Relaxed structures from a DFT study of a vacancy of O next to a vacancy of O in Sc2O3 (Ia-3)

They can include metastable forms and reference structures, such as a clean host or a free molecule. Learned potentials proposed many of the starting structures, and made any amorphous part.

A periodic cell (O94Sc64, charge -1, net moment 1 μB), relaxed in DD-r2SCAN (23.5% exact exchange):
158
Lattice="0 9.7988 9.7988 -9.7988 -9.7988 0 0 -9.7988 9.7988" pbc="T T T"
O -1.513 -1.145 1.065
O -3.835 -3.376 1.166
O -6.075 -5.963 1.513
Sc -7.346 -7.349 2.446
Sc -4.556 -4.893 2.45
Sc -2.462 -2.436 2.447
Sc -0.352 0.002 2.449
O -8.634 -8.735 3.379
O -6.064 -3.843 3.397
O -3.736 -1.057 3.397
O -5.962 -8.283 3.731
O -3.845 -6.39 3.739
O -1.064 -1.504 3.742
O -8.285 -6.065 3.83
O -3.39 -3.722 3.839
O -1.515 1.165 3.83
Sc -0.001 2.45 4.541
Sc -4.9 -2.45 4.555
Sc -7.347 -9.445 4.9
Sc -2.464 -5.237 4.913
Sc -7.351 -4.551 4.903
Sc -2.449 -0.348 4.903
Sc -4.896 -7.343 5.243
Sc -9.795 -12.242 5.253
O -8.285 -10.954 5.971
O -3.376 -8.632 5.954
O -8.736 -8.277 6.048
O -6.411 -6.057 5.961
O -1.514 -3.729 5.974
O -3.389 1.158 5.961
O -1.064 3.378 6.048
O -1.064 -6.417 6.075
O -5.967 -3.383 6.066
O -3.833 -1.516 6.066
O -8.638 -13.636 6.412
O -6.057 -8.728 6.402
O -3.74 -5.969 6.425
O -8.633 -3.846 6.422
O -1.167 -1.053 6.422
Sc -4.554 -9.802 7.345
Sc -2.449 -7.351 7.348
Sc -5.25 -4.9 7.349
Sc -4.55 0.001 7.349
Sc -7.348 -12.243 7.353
Sc -9.444 -9.781 7.364
Sc -7.356 -7.348 7.359
Sc -0.352 -4.9 7.35
Sc -7.354 -2.452 7.353
Sc -2.446 -2.447 7.353
Sc -2.444 2.449 7.359
Sc -0.356 4.882 7.364
O -8.639 -15.764 8.287
O -6.063 -10.866 8.283
O -1.161 -8.733 8.287
O -3.735 -3.837 8.286
O -6.065 -1.063 8.286
O -8.644 -5.973 8.355
O -1.156 1.073 8.356
O -8.742 -11.317 8.64
O -3.836 -8.288 8.632
O -5.954 -6.404 8.629
O -1.069 -3.389 8.641
O -8.731 -1.51 8.641
O -3.846 1.504 8.629
O -1.058 6.418 8.64
O -6.415 -13.538 8.73
O -3.384 -10.959 8.73
O -8.237 -8.656 8.662
O -1.517 -6.063 8.741
O -6.407 -3.724 8.732
O -3.393 -1.175 8.732
O -1.563 3.756 8.662
Sc -4.9 -12.249 9.449
Sc -0.001 -7.349 9.448
Sc -4.9 -2.45 9.45
Sc -0.001 2.45 9.521
Sc -7.349 -15.052 9.797
Sc -7.386 -10.122 9.816
Sc -2.451 -9.445 9.796
Sc -7.338 -5.232 9.802
Sc -2.455 -4.549 9.802
Sc -7.345 -0.35 9.802
Sc -2.462 0.332 9.802
Sc -2.413 5.223 9.816
Sc -4.91 -7.355 10.146
Sc -4.891 2.456 10.146
Sc 0.001 -2.451 10.155
Sc -0.002 7.351 10.155
O -8.288 -13.552 10.864
O -6.369 -8.659 10.858
O -3.401 -6.062 10.863
O -8.293 -3.747 10.873
O -1.507 -1.152 10.873
O -6.399 1.163 10.863
O -3.431 3.76 10.858
O -8.735 -16.219 10.961
O -5.965 -11.322 10.965
O -1.065 -8.278 10.961
O -3.84 -3.39 10.963
O -5.961 -1.509 10.963
O -8.624 -10.918 11.331
O -3.725 -8.735 11.312
O -6.1 -5.985 11.314
O -1.165 -3.835 11.313
O -8.635 -1.064 11.313
O -3.701 1.086 11.314
O -1.176 6.019 11.331
Sc -9.448 -14.701 12.248
Sc -7.338 -12.262 12.246
Sc -5.244 -9.805 12.249
Sc -7.394 -7.412 12.215
Sc -2.454 -7.349 12.245
Sc -9.513 -4.905 12.236
Sc -4.565 -4.908 12.247
Sc -5.235 0.009 12.247
Sc -0.286 0.005 12.237
Sc -2.406 2.512 12.214
Sc -7.358 -2.455 12.254
Sc -2.442 -2.444 12.254
O -8.615 -8.776 13.249
O -1.166 -5.963 13.178
O -6.065 -3.835 13.179
O -3.735 -1.064 13.18
O -1.185 3.877 13.249
O -8.736 -13.194 13.54
O -5.954 -8.309 13.537
O -3.838 -6.415 13.53
O -8.723 -3.368 13.548
O -1.078 -1.532 13.548
O -6.41 -10.976 13.638
O -8.304 -6.075 13.574
O -3.394 -3.742 13.631
O -6.406 -1.157 13.631
O -1.496 1.176 13.574
Sc -4.9 -2.45 14.346
Sc -0.001 2.45 14.338
Sc -7.336 -9.461 14.711
Sc -2.452 -5.253 14.699
Sc -7.363 -4.558 14.678
Sc -2.437 -0.341 14.678
Sc -4.904 -7.355 15.042
Sc -0.005 -2.455 15.052
O -8.286 -10.969 15.772
O -6.425 -6.066 15.753
O -1.514 -3.744 15.769
O -8.736 -8.281 15.874
O -5.971 -3.389 15.853
O -3.829 -1.51 15.852
O -6.06 -8.729 16.223
O -3.743 -5.97 16.201
O -1.162 -1.062 16.21
Sc -9.448 -9.798 17.149
Sc -7.351 -7.347 17.147
Sc -5.246 -4.896 17.144
Sc -2.452 -2.455 17.152
O -3.737 -3.833 18.082
O -5.964 -6.41 18.43
O -8.284 -8.635 18.539

A periodic cell (O94Sc64, charge +1, net moment 1 μB), relaxed in r2SCAN:
158
Lattice="0 9.8338 9.8338 -9.8338 -9.8338 0 0 -9.8338 9.8338" pbc="T T T"
O -1.516 -1.167 1.066
O -3.855 -3.393 1.166
O -6.084 -5.983 1.516
Sc -7.372 -7.373 2.456
Sc -4.574 -4.898 2.454
Sc -2.469 -2.447 2.459
Sc -0.352 -0.001 2.459
O -8.661 -8.769 3.397
O -6.088 -3.854 3.402
O -3.747 -1.063 3.402
O -5.976 -8.317 3.748
O -3.859 -6.425 3.75
O -8.315 -6.087 3.847
O -1.068 -1.518 3.753
O -1.52 1.17 3.847
O -3.404 -3.74 3.852
Sc -4.918 -2.459 4.57
Sc -0.001 2.458 4.562
Sc -7.375 -9.479 4.913
Sc -2.47 -5.246 4.944
Sc -7.378 -4.568 4.916
Sc -2.457 -0.349 4.916
Sc -4.919 -7.377 5.273
Sc -0.001 -2.447 5.28
O -8.316 -10.995 5.988
O -3.386 -8.66 5.97
O -6.438 -6.086 5.985
O -1.518 -3.738 5.994
O -3.397 1.169 5.985
O -8.766 -8.306 6.092
O -1.062 -6.437 6.091
O -5.986 -3.398 6.088
O -3.849 -1.519 6.088
O -1.07 3.39 6.092
O -8.665 -13.686 6.431
O -6.083 -8.76 6.438
O -3.75 -5.987 6.441
O -8.664 -3.866 6.45
O -1.171 -1.051 6.45
Sc -7.372 -12.295 7.373
Sc -9.473 -9.842 7.378
Sc -4.56 -9.836 7.373
Sc -7.357 -7.378 7.372
Sc -2.452 -7.376 7.379
Sc -5.256 -4.914 7.361
Sc -0.348 -4.919 7.382
Sc -7.379 -2.452 7.373
Sc -2.456 -2.464 7.373
Sc -4.58 -0.003 7.361
Sc -2.478 2.461 7.372
Sc -0.362 4.925 7.377
O -8.665 -15.818 8.318
O -6.084 -10.899 8.309
O -1.17 -8.766 8.317
O -3.746 -3.849 8.315
O -6.089 -1.068 8.315
O -8.666 -5.978 8.403
O -1.169 1.061 8.404
O -8.764 -11.351 8.665
O -3.853 -8.317 8.662
O -5.968 -6.423 8.655
O -1.069 -3.392 8.67
O -8.766 -1.525 8.67
O -3.867 1.506 8.656
O -1.072 6.434 8.665
O -6.439 -13.582 8.761
O -3.396 -11.003 8.761
O -8.308 -8.659 8.751
O -1.521 -6.084 8.774
O -6.426 -3.736 8.768
O -3.409 -1.181 8.768
O -1.527 3.742 8.751
Sc 0 2.459 9.389
Sc -4.917 -12.293 9.474
Sc -0.001 -7.376 9.487
Sc -4.917 -2.459 9.485
Sc -7.377 -15.103 9.833
Sc -7.373 -10.188 9.834
Sc -2.459 -9.482 9.833
Sc -7.313 -5.218 9.809
Sc -2.461 -4.564 9.836
Sc -7.374 -0.353 9.836
Sc -2.522 0.301 9.809
Sc -2.461 5.271 9.834
Sc -9.829 -12.288 10.186
Sc -4.921 -7.384 10.182
Sc -4.914 2.467 10.181
Sc -0.006 7.372 10.186
O -8.319 -13.584 10.899
O -6.435 -8.676 10.903
O -3.426 -6.083 10.901
O -8.341 -3.812 10.921
O -1.494 -1.104 10.92
O -6.409 1.167 10.901
O -3.4 3.76 10.903
O -8.765 -16.271 11.005
O -5.98 -11.358 10.999
O -1.07 -8.313 11.005
O -3.853 -3.395 11.005
O -5.982 -1.521 11.005
O -3.75 -8.768 11.35
O -8.647 -10.916 11.356
O -6.149 -6.001 11.353
O -1.171 -3.83 11.353
O -8.664 -1.086 11.353
O -3.685 1.084 11.353
O -1.188 5.999 11.356
Sc -9.483 -14.75 12.292
Sc -7.366 -12.304 12.292
Sc -5.26 -9.852 12.288
Sc -7.349 -7.443 12.332
Sc -2.463 -7.378 12.29
Sc -9.546 -4.865 12.346
Sc -4.577 -4.921 12.295
Sc -7.374 -2.461 12.293
Sc -2.461 -2.455 12.293
Sc -0.289 -0.052 12.346
Sc -5.258 0.004 12.295
Sc -2.485 2.526 12.332
O -1.174 -5.982 13.231
O -6.091 -3.853 13.228
O -3.744 -1.064 13.228
O -8.638 -8.809 13.283
O -1.196 3.893 13.284
O -8.767 -13.233 13.587
O -5.975 -8.327 13.584
O -3.859 -6.434 13.581
O -8.332 -6.094 13.605
O -8.77 -3.387 13.593
O -1.065 -1.53 13.593
O -1.503 1.178 13.606
O -6.431 -11.011 13.686
O -3.401 -3.75 13.676
O -6.434 -1.167 13.676
Sc -4.918 -2.459 14.395
Sc -0.001 2.459 14.384
Sc -2.459 -5.272 14.747
Sc -7.377 -4.57 14.743
Sc -2.458 -0.346 14.743
Sc -7.365 -9.504 14.778
Sc -4.916 -7.373 15.106
Sc 0 -2.469 15.113
O -8.316 -11.013 15.827
O -6.449 -6.09 15.804
O -1.518 -3.756 15.822
O -8.773 -8.314 15.925
O -5.989 -3.402 15.909
O -3.846 -1.515 15.909
O -6.085 -8.764 16.274
O -3.752 -5.991 16.272
O -1.17 -1.065 16.265
Sc -9.487 -9.832 17.216
Sc -7.383 -7.375 17.212
Sc -5.275 -4.915 17.207
Sc -2.463 -2.455 17.207
O -3.751 -3.851 18.143
O -5.982 -6.434 18.495
O -8.314 -8.667 18.608

A periodic cell (O94Sc64), relaxed in r2SCAN:
158
Lattice="0 9.8338 9.8338 -9.8338 -9.8338 0 0 -9.8338 9.8338" pbc="T T T"
O -1.518 -1.164 1.067
O -3.853 -3.393 1.166
O -6.086 -5.983 1.518
Sc -7.373 -7.374 2.458
Sc -4.568 -4.91 2.458
Sc -2.465 -2.452 2.457
Sc -0.354 0 2.459
O -8.664 -8.767 3.399
O -6.088 -3.853 3.399
O -3.747 -1.064 3.399
O -5.983 -8.314 3.749
O -3.861 -6.425 3.75
O -8.315 -6.087 3.849
O -1.067 -1.518 3.751
O -1.52 1.17 3.849
O -3.402 -3.741 3.85
Sc -4.918 -2.459 4.566
Sc -0.001 2.458 4.565
Sc -7.375 -9.478 4.919
Sc -2.469 -5.257 4.932
Sc -7.377 -4.565 4.918
Sc -2.459 -0.352 4.918
Sc -4.918 -7.372 5.271
Sc 0.001 -2.453 5.275
O -8.317 -10.996 5.989
O -3.391 -8.661 5.974
O -6.441 -6.084 5.987
O -1.519 -3.743 5.99
O -3.395 1.167 5.988
O -8.768 -8.308 6.091
O -1.065 -6.439 6.09
O -5.985 -3.397 6.085
O -3.849 -1.52 6.085
O -1.068 3.392 6.091
O -8.666 -13.687 6.433
O -6.085 -8.761 6.439
O -3.751 -5.987 6.442
O -8.663 -3.861 6.445
O -1.172 -1.055 6.445
Sc -7.375 -12.294 7.372
Sc -9.481 -9.833 7.384
Sc -4.562 -9.834 7.372
Sc -7.369 -7.373 7.384
Sc -2.456 -7.376 7.375
Sc -5.265 -4.914 7.372
Sc -0.353 -4.919 7.377
Sc -7.377 -2.457 7.376
Sc -2.458 -2.46 7.377
Sc -4.57 -0.003 7.372
Sc -2.466 2.456 7.384
Sc -0.354 4.916 7.384
O -8.666 -15.818 8.317
O -6.085 -10.902 8.309
O -1.169 -8.767 8.317
O -3.746 -3.853 8.315
O -6.089 -1.063 8.315
O -8.665 -5.982 8.384
O -1.169 1.064 8.384
O -8.767 -11.355 8.663
O -3.852 -8.317 8.663
O -5.971 -6.428 8.661
O -1.069 -3.397 8.669
O -8.766 -1.52 8.668
O -3.864 1.511 8.661
O -1.068 6.438 8.663
O -6.438 -13.583 8.763
O -3.397 -11.002 8.762
O -8.308 -8.665 8.753
O -1.521 -6.086 8.771
O -6.428 -3.734 8.763
O -3.408 -1.183 8.763
O -1.526 3.748 8.753
Sc -4.917 -12.293 9.476
Sc -0.001 -7.376 9.483
Sc -4.918 -2.459 9.482
Sc 0 2.459 9.45
Sc -7.376 -15.104 9.833
Sc -7.379 -10.188 9.834
Sc -2.46 -9.48 9.833
Sc -7.344 -5.24 9.834
Sc -2.462 -4.565 9.836
Sc -7.373 -0.352 9.836
Sc -2.491 0.323 9.834
Sc -2.456 5.271 9.833
Sc -4.925 -7.38 10.185
Sc 0 -2.456 10.187
Sc -4.91 2.464 10.185
Sc -0.001 7.374 10.187
O -8.317 -13.587 10.901
O -6.433 -8.678 10.899
O -3.414 -6.086 10.902
O -8.327 -3.77 10.913
O -1.509 -1.147 10.912
O -6.421 1.17 10.902
O -3.402 3.761 10.899
O -8.766 -16.273 11.004
O -5.982 -11.358 11
O -1.069 -8.312 11.004
O -3.855 -3.401 11.004
O -5.981 -1.516 11.004
O -8.651 -10.916 11.35
O -1.184 5.999 11.349
O -3.749 -8.768 11.351
O -6.124 -5.999 11.358
O -1.17 -3.846 11.354
O -8.665 -1.071 11.353
O -3.711 1.083 11.358
Sc -9.482 -14.751 12.293
Sc -7.37 -12.299 12.291
Sc -5.266 -9.841 12.292
Sc -7.384 -7.419 12.3
Sc -2.462 -7.377 12.292
Sc -9.528 -4.894 12.313
Sc -4.573 -4.922 12.294
Sc -7.379 -2.46 12.294
Sc -2.457 -2.456 12.295
Sc -5.262 0.005 12.294
Sc -0.307 -0.023 12.314
Sc -2.451 2.502 12.299
O -1.171 -5.984 13.233
O -6.088 -3.851 13.227
O -3.748 -1.066 13.227
O -8.644 -8.8 13.272
O -1.19 3.885 13.273
O -8.767 -13.233 13.585
O -5.972 -8.326 13.584
O -3.853 -6.437 13.583
O -8.328 -6.092 13.629
O -8.758 -3.382 13.594
O -1.078 -1.535 13.594
O -1.507 1.176 13.629
O -6.434 -11.01 13.684
O -3.403 -3.753 13.683
O -6.433 -1.164 13.683
Sc -4.918 -2.459 14.395
Sc -0.001 2.459 14.382
Sc -7.381 -4.568 14.738
Sc -2.455 -0.348 14.739
Sc -7.366 -9.494 14.765
Sc -2.459 -5.273 14.753
Sc -4.917 -7.378 15.105
Sc -0.002 -2.463 15.108
O -8.316 -11.008 15.823
O -6.445 -6.089 15.808
O -1.518 -3.754 15.822
O -8.77 -8.311 15.923
O -5.988 -3.401 15.912
O -3.847 -1.516 15.911
O -6.084 -8.763 16.276
O -3.75 -5.99 16.273
O -1.169 -1.063 16.267
Sc -9.482 -9.832 17.211
Sc -7.379 -7.375 17.209
Sc -5.273 -4.916 17.206
Sc -2.46 -2.457 17.206
O -3.751 -3.849 18.142
O -5.983 -6.434 18.497
O -8.314 -8.665 18.605

A periodic cell (O94Sc64, charge -1, net moment 1 μB), relaxed in r2SCAN:
158
Lattice="0 9.8338 9.8338 -9.8338 -9.8338 0 0 -9.8338 9.8338" pbc="T T T"
O -1.519 -1.152 1.066
O -3.852 -3.387 1.171
O -6.098 -5.982 1.519
Sc -7.372 -7.375 2.454
Sc -4.571 -4.911 2.459
Sc -2.471 -2.445 2.455
Sc -0.355 0.002 2.458
O -8.663 -8.768 3.391
O -6.087 -3.859 3.407
O -3.748 -1.058 3.408
O -5.981 -8.312 3.743
O -3.863 -6.412 3.751
O -8.314 -6.088 3.846
O -1.065 -1.511 3.753
O -1.521 1.171 3.845
O -3.402 -3.733 3.854
Sc -4.918 -2.459 4.569
Sc -0.001 2.458 4.557
Sc -7.373 -9.477 4.917
Sc -2.474 -5.256 4.931
Sc -7.377 -4.567 4.92
Sc -2.459 -0.35 4.92
Sc -9.83 -12.285 5.275
Sc -4.913 -7.369 5.263
O -8.315 -10.994 5.99
O -3.387 -8.661 5.972
O -6.435 -6.08 5.98
O -1.52 -3.74 5.993
O -3.401 1.164 5.98
O -8.769 -8.305 6.074
O -1.065 -6.44 6.098
O -5.986 -3.394 6.088
O -3.849 -1.523 6.088
O -1.066 3.389 6.073
O -8.668 -13.687 6.435
O -6.081 -8.761 6.427
O -3.752 -5.988 6.449
O -8.662 -3.864 6.447
O -1.173 -1.052 6.447
Sc -7.374 -12.287 7.379
Sc -9.476 -9.818 7.39
Sc -4.568 -9.837 7.371
Sc -7.379 -7.375 7.386
Sc -2.457 -7.377 7.374
Sc -5.269 -4.917 7.374
Sc -0.355 -4.917 7.376
Sc -7.38 -2.461 7.379
Sc -2.455 -2.456 7.379
Sc -4.566 0 7.374
Sc -2.456 2.458 7.386
Sc -0.359 4.901 7.389
O -8.668 -15.818 8.316
O -6.085 -10.903 8.31
O -1.167 -8.767 8.316
O -3.746 -3.853 8.315
O -6.089 -1.064 8.315
O -8.675 -5.992 8.392
O -1.159 1.075 8.393
O -8.775 -11.358 8.668
O -8.27 -8.68 8.701
O -3.851 -8.318 8.661
O -5.972 -6.426 8.657
O -1.071 -3.4 8.67
O -8.764 -1.516 8.67
O -3.863 1.509 8.658
O -1.565 3.764 8.7
O -1.06 6.44 8.668
O -6.439 -13.584 8.763
O -3.396 -11.001 8.763
O -1.523 -6.087 8.774
O -6.429 -3.734 8.764
O -3.407 -1.183 8.765
Sc -4.917 -12.293 9.48
Sc -0.001 -7.376 9.48
Sc -4.918 -2.459 9.482
Sc -0.001 2.46 9.531
Sc -7.376 -15.107 9.832
Sc -2.46 -9.478 9.831
Sc -7.358 -5.246 9.837
Sc -2.464 -4.564 9.837
Sc -7.371 -0.353 9.837
Sc -2.477 0.329 9.837
Sc -7.411 -10.163 9.852
Sc -2.423 5.245 9.852
Sc -4.928 -7.381 10.183
Sc 0 -2.459 10.192
Sc -4.908 2.465 10.183
Sc -0.001 7.377 10.192
O -8.317 -13.599 10.9
O -6.395 -8.688 10.893
O -3.414 -6.085 10.9
O -8.323 -3.762 10.911
O -1.511 -1.155 10.911
O -6.421 1.169 10.9
O -3.441 3.771 10.893
O -8.768 -16.277 11.001
O -5.984 -11.363 11.004
O -1.066 -8.307 11.002
O -3.857 -3.403 11.004
O -5.979 -1.514 11.004
O -8.653 -10.953 11.371
O -3.737 -8.769 11.353
O -6.128 -6.005 11.354
O -1.171 -3.85 11.354
O -8.665 -1.066 11.354
O -3.708 1.089 11.354
O -1.182 6.037 11.371
Sc -9.48 -14.753 12.292
Sc -7.364 -12.306 12.289
Sc -5.264 -9.84 12.292
Sc -7.42 -7.441 12.263
Sc -2.463 -7.375 12.288
Sc -9.548 -4.915 12.289
Sc -4.581 -4.926 12.291
Sc -7.385 -2.464 12.298
Sc -2.451 -2.453 12.298
Sc -5.254 0.009 12.291
Sc -0.287 -0.002 12.291
Sc -2.414 2.523 12.261
O -1.172 -5.982 13.225
O -6.089 -3.852 13.225
O -3.746 -1.065 13.226
O -8.643 -8.811 13.297
O -1.192 3.895 13.297
O -8.769 -13.241 13.587
O -5.97 -8.34 13.585
O -3.854 -6.439 13.577
O -8.334 -6.097 13.621
O -8.755 -3.376 13.597
O -1.082 -1.542 13.597
O -1.501 1.18 13.622
O -6.434 -11.018 13.688
O -3.407 -3.755 13.682
O -6.429 -1.162 13.682
Sc -4.918 -2.459 14.396
Sc -0.001 2.459 14.385
Sc -7.39 -4.572 14.73
Sc -2.446 -0.344 14.731
Sc -7.361 -9.495 14.765
Sc -2.461 -5.274 14.751
Sc -4.922 -7.382 15.097
Sc -0.005 -2.465 15.108
O -8.315 -11.011 15.826
O -6.449 -6.09 15.806
O -1.52 -3.757 15.824
O -8.77 -8.31 15.932
O -5.99 -3.401 15.911
O -3.845 -1.516 15.91
O -6.084 -8.762 16.283
O -3.754 -5.99 16.261
O -1.167 -1.063 16.269
Sc -9.48 -9.833 17.21
Sc -7.378 -7.373 17.207
Sc -5.267 -4.914 17.205
Sc -2.461 -2.464 17.213
O -3.75 -3.848 18.143
O -5.983 -6.433 18.494
O -8.312 -8.664 18.608
